Relaxed surfaces of RhSi (P63/mmc)

Miller indices refer to the conventional cell with roughly a = 3.5 Å, c = 5.4 Å. A slab's termination, or an adsorbate's site, needn't be the most stable one. Unless it was free, the lattice is the bulk crystal's, which may come from another functional.

A (10-11) slab (24 Rh and 24 Si atoms), relaxed in r2SCAN with the first 18 atoms held:
48
Lattice="6.4946 0 0 -1.9017 6.7666 0 0 0 30.2917" pbc="T T F"
Rh 2.691 2.582 12.487
Rh 1.74 5.965 12.487
Si 0.592 1.992 13.595
Si -0.359 5.375 13.595
Rh 4.987 3.227 13.817
Rh 4.037 6.61 13.817
Si 3.839 1.079 14.038
Si 2.888 4.462 14.038
Rh 1.74 0.489 15.146
Rh 0.789 3.872 15.146
Si 5.185 3.282 16.254
Si 4.234 6.666 16.254
Rh 4.037 1.134 16.475
Rh 3.086 4.518 16.475
Si 1.938 2.37 16.697
Si 0.987 5.753 16.697
Rh -0.162 1.78 17.804
Rh -1.112 5.163 17.804
Rh 4.114 6.608 7.723
Si 1.904 6.062 8.347
Rh 2.125 0.972 8.549
Si -0.096 1.863 8.644
Rh 1.181 3.822 8.745
Si -0.63 5.461 8.77
Si 3.405 2.875 8.897
Rh 4.555 1.077 9.921
Rh 3.528 4.984 9.867
Si 2.13 0.569 10.865
Si 1.657 4.118 11.01
Rh 0.31 2.171 11.187
Si 4.55 3.133 11.188
Rh -0.524 5.029 11.216
Si 4.157 6.67 11.479
Si 2.965 4.458 18.813
Si 4.474 1.229 19.104
Rh 2.219 2.19 19.105
Rh 1.151 6.099 19.076
Si 0.872 0.243 19.282
Si 0.399 3.793 19.427
Rh 4.469 3.284 20.371
Rh 3.594 6.145 20.425
Si 5.619 1.486 21.395
Rh 1.349 0.539 21.547
Si 1.258 5.667 21.522
Si 2.626 2.498 21.648
Rh 0.404 3.39 21.743
Si -1.276 5.066 21.945
Rh 3.008 4.52 22.569

A (10-11) slab (12 Rh and 12 Si atoms), relaxed in r2SCAN with the first 8 atoms held:
24
Lattice="3.5144 0 0 1.7572 6.2523 0 0 0 29.1839" pbc="T T F"
Si 1.757 5.88 12.487
Rh 3.514 4.193 12.709
Si 1.757 2.506 12.93
Rh 1.757 0.326 14.038
Si 3.514 4.398 15.146
Rh 1.757 2.711 15.367
Si 3.514 1.025 15.589
Rh 1.757 5.097 16.697
Rh 1.757 0.982 7.278
Si 3.514 2.497 7.321
Si 1.757 5.686 7.788
Rh 1.757 3.431 8.532
Si 1.757 0.906 9.655
Si 3.514 3.819 10.191
Rh 1.757 5.531 10.234
Rh 3.514 1.773 11.354
Si 1.757 2.934 17.856
Rh 3.514 1.229 18.085
Si 3.514 5.802 18.125
Rh 3.514 3.676 19.341
Rh 3.514 6.249 20.36
Si 3.514 1.625 20.606
Si 1.757 4.827 20.889
Rh 1.757 2.705 21.567

A (10-10) slab (10 Rh and 10 Si atoms), relaxed in r2SCAN with the first 6 atoms held:
20
Lattice="3.5144 0 0 0 5.4615 0 0 0 28.5433" pbc="T T F"
Si 1.757 1.365 12.243
Si 0 4.096 13.257
Rh 1.757 0 14.272
Rh 1.757 2.731 14.272
Si 0 1.365 15.286
Si 1.757 4.096 16.301
Si 0 4.096 7.529
Rh 1.757 2.739 8.217
Rh 1.757 5.453 8.217
Si 0 1.365 9.202
Si 1.757 4.096 10.166
Rh 0 2.732 11.244
Rh 0 5.46 11.244
Rh 0 0.001 17.3
Rh 0 2.73 17.3
Si 1.757 1.365 18.377
Si 0 4.096 19.341
Rh 1.757 0.008 20.327
Rh 1.757 2.723 20.327
Si 0 1.365 21.015

A (20-21) slab (32 Rh and 32 Si atoms), relaxed in r2SCAN with the first 22 atoms held:
64
Lattice="7.0288 0 0 1.7572 11.3391 0 0 0 26.0675" pbc="T T F"
Si 3.514 0.226 11.446
Si 7.029 0.226 11.446
Rh 1.757 4.444 11.568
Rh 5.272 4.444 11.568
Si 3.514 8.662 11.69
Si 7.029 8.662 11.69
Rh 1.757 7.075 12.301
Rh 5.272 7.075 12.301
Si 3.514 5.487 12.912
Si 7.029 5.487 12.912
Rh 1.757 9.705 13.034
Rh 5.272 9.705 13.034
Si 1.757 2.584 13.156
Si 5.272 2.584 13.156
Rh 3.514 0.997 13.767
Rh 7.029 0.997 13.767
Si 3.514 10.748 14.378
Si 7.029 10.748 14.378
Rh 3.514 3.627 14.5
Rh 7.029 3.627 14.5
Si 1.757 7.845 14.622
Si 5.272 7.845 14.622
Rh 8.377 11.19 7.399
Si 5.109 3.589 7.748
Si 1.655 4.351 7.923
Rh 3.072 2.446 8.075
Rh 7.156 2.563 8.101
Si 1.528 0.675 8.377
Si 5.069 1.166 8.515
Rh 6.617 5.217 8.649
Rh 3.681 5.074 8.903
Si 5.208 8.977 9.123
Si 1.732 9.714 9.059
Rh 3.162 7.869 9.511
Rh 7.247 7.91 9.494
Si 1.627 6.042 9.764
Si 5.2 6.608 9.936
Rh 6.768 10.57 9.976
Si 7.011 3.556 10.226
Rh 3.688 10.503 10.158
Si 3.528 3.174 10.285
Rh 1.594 1.84 10.697
Rh 5.451 1.821 10.875
Rh 6.849 6.25 15.192
Rh 3.678 6.231 15.37
Si 5.289 4.516 15.842
Si 1.743 4.897 15.783
Rh 3.34 8.908 15.909
Si 7.1 1.463 16.132
Rh 7.289 8.84 16.092
Si 3.645 2.03 16.303
Rh 2.109 0.202 16.556
Rh 5.053 0.161 16.574
Si 1.821 10.433 16.944
Si 5.297 9.697 17.009
Rh 1.59 2.998 17.165
Rh 5.684 2.855 17.419
Si 7.231 6.905 17.552
Si 3.744 7.396 17.69
Rh 5.144 5.509 17.966
Rh 2.2 5.626 17.992
Si 3.616 3.72 18.144
Si 7.191 4.483 18.319
Rh 5.68 8.22 18.668

A (11-22) slab (14 Rh and 14 Si atoms), relaxed in r2SCAN with the first 10 atoms held:
28
Lattice="6.0871 0 0 0 6.4946 0 0 0 24.6839" pbc="T T F"
Rh 3.044 1.74 10.864
Rh 0 4.987 10.864
Si 5.073 2.888 11.603
Si 4.058 6.136 11.603
Rh 0 0.789 12.342
Rh 3.044 4.037 12.342
Si 2.029 1.938 13.081
Si 1.015 5.185 13.081
Rh 0 3.086 13.82
Rh 3.044 6.333 13.82
Si 2.061 1.237 8.069
Rh 3.024 3.364 8.181
Rh 0.002 0.071 8.306
Si 5.138 4.357 8.578
Si 4.478 1.693 8.83
Rh 3.401 6.002 9.297
Rh 0.445 2.604 9.555
Si 1.228 0.33 10.233
Si 2.146 4.152 10.155
Si 4.859 1.248 14.451
Si 3.941 3.921 14.529
Rh 5.642 5.469 15.128
Rh 2.686 2.071 15.387
Si 1.609 6.38 15.854
Si 0.949 3.716 16.106
Rh 6.085 1.508 16.377
Rh 3.064 4.71 16.503
Si 4.026 0.342 16.615
